Relaxed structures from a DFT study of B on Si's site next to a vacancy of Si in SiGe (F-43m)

They can include metastable forms and reference structures, such as a clean host or a free molecule. Learned potentials proposed many of the starting structures, and made any amorphous part.

A periodic cell (BGe128Si126, charge -1, net moment 2 μB), relaxed in DD-r2SCAN (7.7% exact exchange):
255
Lattice="-11.077 11.077 11.077 11.077 -11.077 11.077 11.077 11.077 -11.077" pbc="T T T"
Ge 8.307 8.308 -8.306
Ge 11.074 11.076 -8.303
Si 6.92 9.694 -6.918
Si 9.684 12.46 -6.915
Ge 8.304 5.543 -5.541
Ge 5.533 8.318 -5.527
Ge 11.075 8.307 -5.542
Ge 8.293 11.082 -5.522
Ge 5.534 13.85 -5.528
Si 4.153 4.155 -4.153
Si 9.695 4.16 -4.162
Si 6.92 6.927 -4.151
Si 12.466 6.905 -4.182
Si 9.689 9.692 -4.152
Si 4.151 9.707 -4.133
Si 6.901 12.465 -4.125
Si 4.15 15.228 -4.135
Ge 2.769 2.769 -2.769
Ge 5.534 5.544 -2.767
Ge 11.079 5.542 -2.775
Ge 16.612 5.536 -2.781
Ge 8.299 8.316 -2.763
Ge 13.845 8.297 -2.785
Ge 11.071 11.079 -2.767
Ge 2.761 8.336 -2.743
Ge 5.501 11.106 -2.716
Ge 2.77 13.847 -2.74
Ge 8.281 13.855 -2.742
Ge 5.535 16.612 -2.747
Ge 2.778 19.358 -2.742
Si 6.923 4.157 -1.388
Si 12.461 4.154 -1.388
Si 17.997 4.154 -1.391
Si 4.149 6.932 -1.382
Si 9.69 6.927 -1.387
Si 15.231 6.921 -1.391
Si 6.911 9.704 -1.377
Si 12.46 9.686 -1.393
Si 9.682 12.464 -1.38
Si 1.387 20.76 -1.38
Si 1.395 9.738 -1.342
Si 4.115 12.495 -1.292
Si 1.417 15.192 -1.292
Si 6.872 15.213 -1.33
Si 4.136 17.949 -1.33
Ge 5.539 2.768 -0.001
Ge 11.075 2.772 0
Ge 16.616 2.77 -0.002
Ge 2.765 5.543 0.001
Ge 8.299 5.548 0
Ge 13.846 5.539 -0.002
Ge 5.509 8.337 0.006
Ge 11.073 8.311 0
Ge 8.289 11.093 0.009
Ge 0.016 19.366 0.009
Ge 2.63 11.212 0.127
Ge 0.134 13.707 0.127
Ge 5.412 13.954 0.129
Ge 2.876 16.489 0.129
B 1.372 12.45 1.33
Si 1.383 1.382 1.384
Si 6.923 1.383 1.385
Si 12.463 1.386 1.385
Si 18.001 1.383 1.385
Si 4.153 4.155 1.385
Si 9.687 4.159 1.385
Si 15.237 4.16 1.386
Si 1.382 6.932 1.384
Si 6.906 6.94 1.382
Si 12.46 6.924 1.385
Si -1.338 9.739 1.381
Si 4.101 9.741 1.369
Si 9.684 9.7 1.385
Si 6.883 12.502 1.369
Si -1.337 15.178 1.369
Si 1.424 17.96 1.369
Si -1.378 20.762 1.385
Ge 0.136 11.213 2.645
Ge 5.418 16.496 2.624
Ge 5.542 11.069 2.749
Ge 2.459 13.536 2.729
Ge -0.009 16.62 2.749
Ge 13.845 -2.768 2.771
Ge 5.536 -0.005 2.767
Ge 11.075 -0.002 2.77
Ge 16.614 0.001 2.772
Ge -2.771 2.77 2.772
Ge 2.768 2.768 2.772
Ge 8.308 2.768 2.771
Ge 13.85 2.773 2.773
Ge -0.001 5.542 2.767
Ge 5.54 5.54 2.771
Ge 11.078 5.537 2.772
Ge -2.738 8.339 2.764
Ge 2.774 8.316 2.766
Ge 8.308 8.307 2.771
Ge 11.075 11.074 2.774
Ge 8.293 13.845 2.768
Ge -2.761 13.851 2.766
Ge 2.767 19.37 2.768
Si 1.388 -1.39 4.149
Si 1.377 9.732 4.103
Si 6.921 9.694 4.149
Si -1.345 12.454 4.103
Si 4.138 12.468 4.091
Si 1.39 15.216 4.091
Si 6.879 15.256 4.094
Si -1.384 17.998 4.149
Si 4.179 17.956 4.094
Si 15.231 -4.149 4.159
Si 6.92 -1.392 4.151
Si 12.461 -1.383 4.158
Si 4.158 1.383 4.157
Si 9.694 1.385 4.158
Si 15.23 1.386 4.161
Si -4.155 4.154 4.16
Si 1.379 4.154 4.156
Si 6.927 4.154 4.159
Si 12.462 4.154 4.161
Si -1.385 6.929 4.152
Si 4.151 6.925 4.151
Si 9.693 6.921 4.159
Si -4.149 9.693 4.152
Si 12.46 9.685 4.162
Si -4.152 15.229 4.151
Ge 13.843 -5.53 5.547
Ge 5.528 -2.79 5.515
Ge 11.072 -2.771 5.538
Ge 2.767 -0.002 5.538
Ge 8.306 -0.005 5.538
Ge 13.842 0.004 5.549
Ge -0.009 2.771 5.546
Ge 5.547 2.767 5.547
Ge 11.081 2.766 5.549
Ge -2.771 5.544 5.542
Ge 2.77 5.539 5.537
Ge 8.317 5.533 5.55
Ge 13.85 5.534 5.549
Ge -5.534 8.306 5.542
Ge 0.005 8.334 5.511
Ge 5.543 8.305 5.536
Ge -2.744 11.082 5.511
Ge 2.763 11.074 5.521
Ge 8.307 11.075 5.534
Ge -5.538 13.847 5.537
Ge -0.003 13.84 5.521
Ge 5.519 13.86 5.494
Ge 2.782 16.597 5.495
Ge 11.082 8.293 5.555
Si 6.92 -4.157 6.91
Si 12.461 -4.138 6.937
Si 4.156 -1.394 6.911
Si 9.694 -1.383 6.925
Si 1.382 1.384 6.924
Si 6.939 1.385 6.938
Si 12.465 1.388 6.942
Si -1.399 4.155 6.936
Si 4.155 4.153 6.924
Si 9.707 4.151 6.944
Si -4.16 6.918 6.934
Si 1.383 6.937 6.907
Si 6.927 6.921 6.926
Si -6.923 9.679 6.936
Si -1.383 9.694 6.914
Si 4.16 9.696 6.915
Si 9.691 9.689 6.925
Si -4.14 12.46 6.907
Si 1.388 12.465 6.91
Si 6.905 12.467 6.895
Si 4.149 15.227 6.907
Si 12.464 6.902 6.952
Ge 11.071 -5.537 8.303
Ge 8.304 -2.773 8.301
Ge 5.54 -0.006 8.303
Ge 11.074 -0.002 8.318
Ge 2.768 2.769 8.308
Ge 8.336 2.762 8.334
Ge -0.002 5.549 8.3
Ge 5.543 5.534 8.31
Ge -2.768 8.309 8.305
Ge 2.769 8.312 8.301
Ge 8.315 8.299 8.314
Ge -5.529 11.075 8.3
Ge 0.001 11.079 8.301
Ge 5.542 11.079 8.302
Ge 11.079 11.071 8.31
Ge -2.766 13.846 8.301
Ge 2.77 13.847 8.302
Ge 8.297 13.845 8.292
Ge 11.105 5.501 8.361
Si 12.458 -6.922 9.691
Si 9.692 -4.151 9.691
Si 6.926 -1.385 9.691
Si 4.155 1.382 9.691
Si 9.738 1.395 9.735
Si 6.932 4.15 9.695
Si 1.381 4.158 9.688
Si -1.392 6.92 9.694
Si 4.156 6.924 9.689
Si 9.704 6.911 9.7
Si -4.158 9.686 9.694
Si 1.384 9.693 9.69
Si 6.927 9.69 9.69
Si -6.92 12.459 9.688
Si -1.385 12.461 9.69
Si 4.153 12.461 9.689
Si 9.686 12.461 9.684
Ge 11.072 -8.309 11.073
Ge 8.307 -5.537 11.073
Ge 5.539 -2.769 11.073
Ge 11.078 -2.759 11.07
Ge 2.768 -0.004 11.073
Ge 8.317 0.001 11.07
Ge -0.005 2.773 11.078
Ge 5.542 2.766 11.078
Ge -2.786 5.54 11.077
Ge 2.768 5.54 11.076
Ge 8.337 5.509 11.083
Ge -5.538 8.292 11.077
Ge -0.004 8.307 11.075
Ge 5.548 8.3 11.077
Ge -8.305 11.072 11.078
Ge -2.771 11.074 11.075
Ge 2.771 11.075 11.077
Ge 8.311 11.073 11.077
Si 9.69 -6.923 12.461
Si 6.94 -4.136 12.461
Si 4.154 -1.386 12.461
Si 1.382 1.383 12.46
Si 6.931 1.383 12.461
Si -1.397 4.154 12.461
Si 4.155 4.153 12.462
Si -4.191 6.887 12.476
Si 1.382 6.923 12.462
Si 6.94 6.907 12.46
Si -6.923 9.681 12.461
Si -1.391 9.686 12.463
Si 4.159 9.688 12.462
Ge 5.55 -5.527 13.849
Ge 2.77 -2.771 13.849
Ge 5.541 0 13.844
Ge 2.767 2.769 13.849
Ge -0.006 5.536 13.844
Ge 5.539 5.54 13.848
Ge -2.786 8.292 13.84
Si 4.154 -4.155 15.237
Si -1.39 1.389 15.226
Si 4.154 1.38 15.233
Si 1.383 4.159 15.234
Si -1.392 6.921 15.228
Ge 2.77 -0.009 16.623
Ge -0.003 2.768 16.615
Ge -2.791 5.529 16.592
Si 1.383 1.382 18.001
Si -1.394 4.157 17.988

A periodic cell (BGe128Si126, charge -2, net moment 1 μB), relaxed in DD-r2SCAN (7.7% exact exchange):
255
Lattice="-11.077 11.077 11.077 11.077 -11.077 11.077 11.077 11.077 -11.077" pbc="T T T"
Ge 8.308 8.306 -8.303
Ge 11.075 11.074 -8.302
Si 6.921 9.694 -6.916
Si 9.685 12.46 -6.914
Ge 8.307 5.541 -5.539
Ge 5.532 8.318 -5.525
Ge 11.077 8.304 -5.543
Ge 8.292 11.083 -5.518
Ge 5.534 13.851 -5.523
Si 4.154 4.155 -4.153
Si 6.922 6.926 -4.152
Si 12.476 6.896 -4.195
Si 9.691 9.69 -4.153
Si 4.15 9.706 -4.129
Si 6.9 12.465 -4.118
Si 4.151 15.228 -4.128
Ge 2.768 2.769 -2.768
Ge 5.534 5.544 -2.765
Ge 11.081 5.54 -2.784
Ge 16.609 5.533 -2.791
Ge 8.299 8.316 -2.762
Ge 13.844 8.293 -2.792
Ge 11.071 11.079 -2.766
Ge 2.758 8.335 -2.74
Ge 5.498 11.107 -2.709
Ge 2.77 13.847 -2.733
Ge 8.281 13.859 -2.736
Ge 5.537 16.614 -2.742
Ge 2.781 19.359 -2.736
Si 6.922 4.155 -1.387
Si 12.463 4.153 -1.395
Si 17.995 4.155 -1.396
Si 4.15 6.933 -1.38
Si 9.694 6.924 -1.392
Si 15.232 6.918 -1.396
Si 6.911 9.704 -1.374
Si 12.462 9.683 -1.395
Si 9.683 12.464 -1.377
Si 1.386 20.76 -1.377
Si 1.394 9.737 -1.337
Si 4.107 12.491 -1.281
Si 1.413 15.185 -1.281
Si 6.878 15.222 -1.322
Si 4.144 17.956 -1.322
Ge 2.774 -0.005 0.003
Ge 5.538 2.769 0.001
Ge 11.077 2.773 -0.004
Ge 16.614 2.77 -0.005
Ge 2.764 5.544 0.003
Ge 8.3 5.549 -0.001
Ge 13.846 5.538 -0.005
Ge 5.506 8.34 0.011
Ge 11.074 8.31 -0.001
Ge 8.288 11.093 0.013
Ge 0.016 19.366 0.013
Ge 2.613 11.216 0.138
Ge 0.138 13.691 0.138
Ge 5.43 13.939 0.126
Ge 2.862 16.508 0.126
Si 9.692 -1.385 1.389
Si 1.382 1.383 1.384
Si 6.923 1.382 1.386
Si 12.465 1.389 1.385
Si 17.999 1.385 1.384
Si 4.151 4.156 1.386
Si 9.689 4.159 1.384
Si 15.234 4.158 1.385
Si 1.381 6.935 1.385
Si 6.907 6.941 1.382
Si 12.461 6.923 1.384
Si -1.349 9.729 1.397
Si 4.1 9.748 1.372
Si 9.685 9.698 1.385
B 1.349 12.427 1.362
Si 6.887 12.495 1.383
Si -1.33 15.177 1.372
Si 1.417 17.964 1.383
Si -1.38 20.763 1.385
Ge 5.363 16.44 2.518
Ge 0.131 11.208 2.623
Ge 2.567 13.645 2.583
Ge 13.845 -2.767 2.771
Ge 5.537 -0.007 2.768
Ge 11.08 0.003 2.77
Ge 16.614 0.002 2.773
Ge -2.772 2.77 2.773
Ge 2.767 2.768 2.774
Ge 8.309 2.769 2.771
Ge 13.85 2.773 2.773
Ge -0.002 5.543 2.768
Ge 5.539 5.541 2.772
Ge 11.078 5.537 2.773
Ge -2.75 8.327 2.762
Ge 2.77 8.322 2.769
Ge 8.306 8.309 2.774
Ge 5.527 11.081 2.764
Ge 11.073 11.075 2.775
Ge -2.755 13.848 2.769
Ge 8.285 13.856 2.776
Ge 0.003 16.605 2.764
Ge 2.779 19.363 2.776
Si 1.392 -1.394 4.148
Si 1.372 9.744 4.101
Si 6.914 9.698 4.148
Si -1.333 12.45 4.101
Si 4.1 12.497 4.066
Si 1.42 15.177 4.066
Si 6.851 15.287 4.065
Si 4.21 17.929 4.065
Si -1.38 17.992 4.148
Si 9.684 -4.153 4.154
Si 15.231 -4.149 4.159
Si 6.924 -1.393 4.154
Si 12.462 -1.381 4.16
Si 4.158 1.382 4.157
Si 9.695 1.386 4.16
Si 15.23 1.387 4.163
Si -4.156 4.154 4.162
Si 1.379 4.156 4.157
Si 6.927 4.155 4.159
Si 12.463 4.154 4.163
Si -1.386 6.93 4.154
Si 4.15 6.929 4.15
Si 9.693 6.921 4.161
Si -4.148 9.691 4.154
Si 12.459 9.685 4.163
Si -4.149 15.228 4.15
Ge 13.843 -5.53 5.547
Ge 5.523 -2.8 5.502
Ge 11.073 -2.771 5.539
Ge 2.768 -0.005 5.538
Ge 8.306 -0.004 5.539
Ge -0.009 2.771 5.548
Ge 5.546 2.766 5.547
Ge -2.77 5.544 5.544
Ge 2.77 5.542 5.537
Ge -5.533 8.307 5.544
Ge 0.008 8.339 5.507
Ge 5.54 8.308 5.538
Ge -2.739 11.086 5.507
Ge 2.777 11.087 5.506
Ge 8.303 11.077 5.534
Ge -5.536 13.847 5.537
Ge 0.01 13.854 5.506
Ge 5.513 13.862 5.466
Ge 2.785 16.591 5.466
Ge 13.843 0.005 5.552
Ge 11.081 2.766 5.552
Ge 8.317 5.533 5.552
Ge 13.85 5.534 5.554
Ge 11.082 8.293 5.559
Si 6.92 -4.156 6.904
Si 12.461 -4.138 6.939
Si 4.16 -1.4 6.905
Si 9.694 -1.383 6.927
Si 1.383 1.383 6.924
Si 6.938 1.385 6.939
Si 12.465 1.388 6.948
Si -1.399 4.154 6.938
Si 4.155 4.154 6.924
Si 9.706 4.151 6.948
Si -4.16 6.918 6.938
Si 1.381 6.94 6.906
Si 6.925 6.922 6.925
Si -6.923 9.679 6.938
Si -1.383 9.695 6.914
Si 4.15 9.7 6.911
Si 9.689 9.691 6.924
Si -4.138 12.459 6.906
Si 1.388 12.466 6.898
Si 6.895 12.477 6.882
Si -1.378 15.227 6.911
Si 4.149 15.227 6.89
Si 12.465 6.901 6.959
Ge 11.067 -5.539 8.301
Ge 8.301 -2.775 8.3
Ge 5.538 -0.009 8.301
Ge 11.073 -0.004 8.322
Ge 2.769 2.769 8.309
Ge 8.334 2.759 8.337
Ge 5.544 5.534 8.312
Ge -0.001 5.551 8.301
Ge -2.766 8.312 8.306
Ge 2.771 8.312 8.301
Ge 8.315 8.299 8.315
Ge -5.527 11.076 8.301
Ge 0.006 11.083 8.295
Ge 5.539 11.082 8.293
Ge 11.078 11.071 8.311
Ge -2.766 13.848 8.301
Ge 2.77 13.848 8.29
Ge 8.293 13.845 8.285
Ge 11.106 5.498 8.368
Si 12.457 -6.92 9.69
Si 9.691 -4.151 9.691
Si 6.926 -1.385 9.691
Si 4.156 1.381 9.69
Si 9.736 1.395 9.74
Si 1.381 4.158 9.689
Si 6.932 4.15 9.697
Si -1.39 6.921 9.697
Si 4.154 6.923 9.69
Si 9.703 6.911 9.703
Si -4.156 9.687 9.697
Si 1.384 9.695 9.687
Si 6.924 9.694 9.685
Si -6.92 12.459 9.689
Si -1.383 12.462 9.687
Si 4.152 12.464 9.682
Si 9.683 12.463 9.682
Ge 11.071 -8.308 11.073
Ge 8.304 -5.539 11.071
Ge 5.538 -2.773 11.071
Ge 11.07 -2.759 11.074
Ge 2.768 -0.006 11.073
Ge 8.318 -0.007 11.074
Ge -0.006 2.775 11.08
Ge 5.543 2.764 11.08
Ge 2.769 5.539 11.078
Ge 8.339 5.507 11.088
Ge -2.786 5.555 11.088
Ge -5.522 8.292 11.088
Ge -0.002 8.311 11.075
Ge 5.548 8.301 11.076
Ge -2.766 11.076 11.075
Ge 2.773 11.078 11.073
Ge 8.309 11.074 11.076
Si 9.689 -6.921 12.461
Si 6.932 -4.144 12.462
Si 4.155 -1.387 12.461
Si 1.382 1.382 12.461
Si 6.935 1.382 12.462
Si -1.4 4.155 12.461
Si 4.155 4.152 12.463
Si -4.19 6.887 12.509
Si 1.382 6.924 12.463
Si 6.94 6.908 12.459
Si -6.922 9.678 12.461
Si 4.158 9.689 12.461
Ge 5.544 -5.533 13.849
Ge 2.77 -2.771 13.85
Ge 5.543 -0.001 13.845
Ge -0.008 5.538 13.845
Ge 5.541 5.54 13.849
Ge -2.777 8.301 13.837
Ge 2.768 2.768 13.851
Si 4.154 -4.155 15.239
Si -1.395 1.393 15.225
Si 4.155 1.379 15.234
Si 1.381 4.159 15.234
Ge 2.771 -0.008 16.625
Ge -0.005 2.768 16.615
Ge -2.8 5.524 16.58
Si 1.382 1.383 18.001
Si -1.4 4.161 17.982

A periodic cell (BGe128Si126, net moment 1 μB), relaxed in r2SCAN:
255
Lattice="-11.0935 11.0935 11.0935 11.0935 -11.0935 11.0935 11.0935 11.0935 -11.0935" pbc="T T T"
Ge 11.096 11.087 -8.316
Si 6.933 9.706 -6.93
Si 12.485 9.697 -6.937
Si 9.701 12.477 -6.927
Ge 8.319 5.55 -5.548
Ge 5.543 8.33 -5.536
Ge 11.093 8.317 -5.549
Ge 8.307 11.096 -5.534
Si 4.159 4.161 -4.159
Si 9.708 4.168 -4.162
Si 6.931 6.939 -4.157
Si 12.483 6.916 -4.18
Si 9.701 9.708 -4.157
Si 4.156 15.249 -4.157
Si 4.151 9.721 -4.143
Si 6.909 12.486 -4.139
Ge 2.772 2.773 -2.774
Ge 13.866 2.773 -2.771
Ge 16.637 5.544 -2.776
Ge 5.543 5.552 -2.772
Ge 11.093 5.552 -2.774
Ge 8.309 8.332 -2.766
Ge 13.863 8.312 -2.784
Ge 11.083 11.097 -2.77
Ge 8.293 13.872 -2.754
Ge 2.779 19.386 -2.754
Ge 2.765 8.347 -2.747
Ge 5.513 11.121 -2.73
Si 9.706 1.387 -1.387
Si 15.255 1.383 -1.386
Si 1.387 4.16 -1.386
Si 6.932 4.164 -1.389
Si 12.477 4.161 -1.386
Si 4.156 6.942 -1.385
Si 9.699 6.942 -1.386
Si 6.912 9.724 -1.376
Si 12.474 9.706 -1.391
Si 9.691 12.491 -1.378
Si 6.886 15.269 -1.356
Si 4.176 17.98 -1.356
Si 1.398 20.784 -1.378
Si 1.392 9.749 -1.347
Si 4.084 12.502 -1.319
Si 1.409 15.178 -1.319
Ge 5.545 2.772 -0.001
Ge 11.089 2.776 0.001
Ge 16.646 2.768 -0.001
Ge 2.773 5.551 0.002
Ge 8.308 5.558 0.001
Ge 13.861 5.553 -0.001
Ge 5.513 8.349 0.008
Ge 11.072 8.341 0
Ge 8.263 11.147 0.007
Ge 5.373 14.011 0.047
Ge 2.917 16.467 0.047
Ge 0.053 19.357 0.007
Ge 2.622 11.221 0.13
Ge 0.127 13.716 0.131
B 1.368 12.462 1.338
Si 9.705 -1.388 1.386
Si 1.387 1.384 1.386
Si 6.931 1.385 1.386
Si 12.482 1.389 1.385
Si 18.038 1.374 1.387
Si -1.386 4.16 1.385
Si 4.159 4.161 1.389
Si 9.699 4.166 1.386
Si 15.26 4.167 1.386
Si 1.387 6.942 1.386
Si 12.467 6.945 1.387
Si 6.915 6.951 1.385
Si 9.674 9.739 1.391
Si -1.342 9.752 1.382
Si 4.103 9.754 1.371
Si 6.837 12.573 1.392
Si -1.339 15.197 1.371
Si 1.479 17.931 1.393
Si -1.355 20.767 1.391
Ge 0.131 11.224 2.655
Ge 2.451 13.544 2.742
Ge 5.485 16.579 2.693
Ge 8.316 -2.778 2.776
Ge 5.545 -0.004 2.773
Ge 11.093 0 2.773
Ge 16.642 -0.003 2.772
Ge -2.771 2.771 2.772
Ge 2.772 2.771 2.778
Ge 8.317 2.773 2.772
Ge 13.87 2.777 2.772
Ge 0.003 5.549 2.768
Ge 5.549 5.549 2.778
Ge 11.09 5.548 2.773
Ge 2.777 8.328 2.773
Ge 8.314 8.324 2.775
Ge -2.742 8.352 2.767
Ge 5.533 11.091 2.76
Ge 11.087 11.096 2.778
Ge -2.766 13.871 2.773
Ge 8.3 13.879 2.775
Ge -0.003 16.626 2.76
Ge -2.769 19.408 2.775
Ge 2.785 19.394 2.775
Si 1.379 9.745 4.112
Si -1.348 12.472 4.112
Si 4.134 12.485 4.112
Si 1.392 15.227 4.112
Si 6.904 15.276 4.134
Si 4.182 17.998 4.134
Si 9.703 -4.162 4.161
Si 15.252 -4.155 4.166
Si 6.931 -1.391 4.161
Si 12.478 -1.39 4.157
Si 4.164 1.385 4.165
Si 9.703 1.385 4.157
Si 15.253 1.385 4.159
Si -4.159 4.16 4.158
Si 1.381 4.162 4.163
Si 6.938 4.159 4.166
Si 12.478 4.16 4.159
Si -1.381 6.941 4.152
Si 4.158 6.936 4.159
Si 9.706 6.933 4.163
Si -4.153 9.713 4.152
Si 6.929 9.713 4.156
Si 12.477 9.701 4.166
Si 9.696 12.485 4.157
Si -4.158 15.252 4.159
Si -1.381 18.022 4.156
Ge 5.546 -2.784 5.543
Ge 11.091 -2.774 5.549
Ge 2.772 -0.005 5.547
Ge 8.319 -0.002 5.549
Ge 13.863 -0.002 5.544
Ge 11.091 2.769 5.544
Ge 16.636 2.776 5.545
Ge 2.774 5.547 5.546
Ge 13.87 5.543 5.545
Ge -2.769 5.552 5.538
Ge 0.005 8.344 5.52
Ge 5.55 8.32 5.545
Ge -2.749 11.099 5.52
Ge 2.76 11.086 5.541
Ge 8.317 11.093 5.545
Ge -5.546 13.868 5.546
Ge -0.008 13.854 5.541
Ge 5.522 13.878 5.514
Ge 2.784 16.616 5.514
Ge 13.864 -5.538 5.556
Ge -0.01 2.773 5.554
Ge 5.555 2.771 5.556
Ge 8.33 5.543 5.558
Ge 11.096 8.308 5.559
Si 9.704 -6.933 6.932
Si 6.932 -4.161 6.935
Si 12.481 -4.145 6.948
Si 4.16 -1.389 6.932
Si 9.706 -1.388 6.935
Si 1.382 1.386 6.935
Si 6.948 1.388 6.948
Si 12.469 1.376 6.927
Si -1.402 4.167 6.943
Si 4.161 4.16 6.934
Si -4.153 6.941 6.92
Si 1.386 6.947 6.917
Si 6.939 6.931 6.937
Si -6.926 9.692 6.943
Si -1.383 9.711 6.923
Si 4.168 9.708 6.932
Si 9.708 9.702 6.937
Si -4.146 12.48 6.917
Si 1.388 12.482 6.931
Si 6.916 12.483 6.913
Si 4.155 15.249 6.93
Si 9.721 4.151 6.95
Si 12.486 6.909 6.955
Ge 11.092 -5.544 8.321
Ge 8.319 -2.774 8.321
Ge 5.55 -0.001 8.321
Ge 11.088 -0.005 8.327
Ge 2.773 2.773 8.32
Ge 8.347 2.765 8.347
Ge 13.853 2.76 8.308
Ge 5.551 5.543 8.322
Ge -5.538 5.556 8.302
Ge -0.001 5.557 8.312
Ge -2.77 8.324 8.313
Ge 2.772 8.322 8.316
Ge 8.332 8.309 8.327
Ge -5.537 11.093 8.312
Ge -0.001 11.093 8.319
Ge 5.552 11.093 8.319
Ge 11.097 11.083 8.324
Ge -2.772 13.866 8.316
Ge 8.311 13.864 8.309
Ge 11.121 5.513 8.364
Si 6.933 -6.935 9.705
Si 4.158 -4.16 9.705
Si 9.707 -4.158 9.709
Si 6.935 -1.386 9.709
Si 4.16 1.387 9.708
Si 9.749 1.392 9.746
Si 1.384 4.163 9.701
Si 6.941 4.156 9.709
Si -1.39 6.935 9.703
Si 4.163 6.932 9.704
Si 9.724 6.912 9.718
Si -4.159 9.704 9.703
Si 1.387 9.706 9.706
Si 6.941 9.699 9.707
Si -6.93 12.478 9.701
Si 9.705 12.474 9.702
Ge 11.092 -8.322 11.091
Ge 8.321 -5.546 11.092
Ge 5.547 -2.772 11.092
Ge 11.094 -2.765 11.088
Ge 2.771 -0.001 11.091
Ge 8.328 0.001 11.088
Ge -0.005 2.78 11.095
Ge 5.551 2.773 11.096
Ge 2.772 5.546 11.092
Ge 8.349 5.514 11.102
Ge -2.783 5.555 11.093
Ge -5.538 8.311 11.093
Ge -0.003 8.319 11.093
Ge 5.557 8.309 11.094
Ge -8.314 11.089 11.095
Ge -2.775 11.091 11.093
Ge 2.776 11.089 11.095
Ge 8.341 11.072 11.093
Si 6.952 -4.142 12.478
Si 4.159 -1.385 12.479
Si 1.383 1.387 12.48
Si 6.942 1.387 12.479
Si -1.397 4.164 12.479
Si 4.161 4.16 12.483
Si -4.177 6.917 12.493
Si 1.385 6.931 12.479
Si 6.951 6.915 12.479
Si -6.93 9.697 12.479
Si 4.166 9.699 12.479
Ge 5.559 -5.535 13.865
Ge 2.771 -2.771 13.865
Ge 5.549 0.003 13.862
Ge 2.771 2.773 13.872
Ge -0.004 5.545 13.867
Ge 5.549 5.549 13.871
Ge 2.773 8.317 13.865
Si 4.16 -4.158 15.251
Si 4.162 1.381 15.257
Si 1.385 4.164 15.259
Ge 5.552 -2.769 16.631
Ge 2.773 -0.009 16.648
Ge -0.005 2.773 16.64
Ge -2.784 5.546 16.636
Si 1.386 1.382 18.029
